Relaxed surfaces of Ca7S14Sr4Si4Li2 (P-3m1)

Miller indices refer to the conventional cell with roughly a = 4.1 Å, c = 49.8 Å. A slab's termination, or an adsorbate's site, needn't be the most stable one. Unless it was free, the lattice is the bulk crystal's, which may come from another functional.

A (0001) slab (7 Ca, 2 Li, 14 S, 4 Si and 4 Sr atoms), relaxed in r2SCAN+rVV10:
31
Lattice="4.0637 0 0 -2.0318 3.5193 0 0 0 63.296" pbc="T T F"
Li 0 2.346 7.886
S 2.032 1.173 8.175
Si 2.032 1.173 10.333
Si 0 2.346 11.085
S 0 2.346 13.23
Ca 2.032 1.173 14.714
S 0 0 16.347
Ca 0 2.346 17.971
S 2.032 1.173 19.588
Sr 0 0 21.39
S 0 2.346 23.192
Ca 2.032 1.173 24.809
S 0 0 26.427
Sr 0 2.346 28.229
S 2.032 1.173 30.031
Ca 0 0 31.648
S 0 2.346 33.266
Sr 2.032 1.173 35.067
S 0 0 36.869
Ca 0 2.346 38.487
S 2.032 1.173 40.104
Sr 0 0 41.906
S 0 2.346 43.708
Ca 2.032 1.173 45.325
S 0 0 46.949
Ca 0 2.346 48.582
S 2.032 1.173 50.066
Si 2.032 1.173 52.211
Si 0 2.346 52.963
S 0 2.346 55.121
Li 2.032 1.173 55.41
